Relaxed point defects in HoIr2Si2 (P4/nmm)

Each is one defect in a periodic cell, named by the atoms that it adds and removes. Nearby atoms may have rearranged, and its site needn't be the most stable one. Unless it was free, the lattice is the bulk crystal's, which may come from another functional.

One interstitial H atom (HHo4Ir8Si8), relaxed in r2SCAN with the lattice free:
21
Lattice="-4.083 -4.1228 -0.0057 -8.166 0 -0.0114 20.4014 0 -9.7985" pbc="T T T"
Ir 11.25 -3.098 -9.754
Ir 15.351 -3.098 -9.755
Ir 13.298 -1.028 -9.761
Ir 17.381 -1.045 -9.755
Si 11.254 -1.034 -8.481
Si 15.337 -1.04 -8.475
Ho 5.113 -3.098 -7.304
Ho 9.224 -3.098 -7.277
Ir 11.262 -1.061 -6.122
Ir 7.179 -1.012 -6.128
Si 7.151 -3.098 -5.013
Si 1.056 -1.038 -4.853
Si 3.076 -3.098 -4.836
Si 5.139 -1.035 -4.847
Ir -3.009 -3.098 -3.626
Ir 0.988 -3.098 -3.575
H -0.651 -3.098 -3.176
Ho 3.077 -1.114 -2.431
Ho -1.006 -0.959 -2.436
Si -3.013 -3.098 -1.263
Si -7.099 -3.098 -1.203
